Relaxed structures from a DFT study of the recoil ejection of Ru from the surface of bare Ru(0001)

They can include metastable forms, forms that only their symmetry keeps from distorting, and reference structures, such as a clean host or a free molecule. Many lattices were held, and may come from another functional. Learned potentials proposed many of the starting structures, and made any amorphous part.

A slab (60 Ru atoms), relaxed in r2SCAN with the first 24 atoms held:
60
Lattice="9.3427 0 0 -4.6713 8.091 0 0 0 22.4" pbc="T T F"
Ru 3.114 0 2
Ru 7.786 0 2
Ru 0.779 1.348 2
Ru 5.45 1.348 2
Ru -1.557 2.697 2
Ru 3.114 2.697 2
Ru 0.779 4.045 2
Ru 5.45 4.045 2
Ru -1.557 5.394 2
Ru 3.114 5.394 2
Ru -3.893 6.742 2
Ru 0.779 6.742 2
Ru 1.557 0 4.126
Ru 6.228 0 4.126
Ru -0.779 1.348 4.126
Ru 3.893 1.348 4.126
Ru 1.557 2.697 4.126
Ru 6.228 2.697 4.126
Ru -0.779 4.045 4.126
Ru 3.893 4.045 4.126
Ru -3.114 5.394 4.126
Ru 1.557 5.394 4.126
Ru -0.779 6.742 4.126
Ru 3.893 6.742 4.126
Ru 0.774 1.34 6.264
Ru 5.445 1.34 6.264
Ru 3.109 2.689 6.264
Ru 7.781 2.689 6.264
Ru 0.774 4.037 6.264
Ru 5.445 4.037 6.265
Ru -1.562 5.385 6.264
Ru 3.11 5.386 6.264
Ru 0.774 6.734 6.264
Ru 5.445 6.734 6.264
Ru -1.562 8.083 6.264
Ru 3.109 8.083 6.264
Ru 1.56 0.005 8.409
Ru 6.231 0.004 8.408
Ru -0.776 1.353 8.409
Ru 3.895 1.353 8.408
Ru 1.559 2.702 8.409
Ru 6.231 2.702 8.408
Ru -0.776 4.05 8.408
Ru 3.895 4.05 8.408
Ru -3.112 5.398 8.408
Ru 1.56 5.398 8.408
Ru -0.776 6.747 8.409
Ru 3.896 6.748 8.409
Ru 0.777 1.346 10.472
Ru 5.449 1.346 10.471
Ru 3.112 2.695 10.472
Ru 7.784 2.694 10.472
Ru 0.778 4.043 10.472
Ru 5.448 4.043 10.471
Ru -1.559 5.392 10.472
Ru 3.112 5.391 10.472
Ru 0.777 6.74 10.471
Ru 5.449 6.74 10.472
Ru -1.559 8.088 10.472
Ru 3.112 8.089 10.472
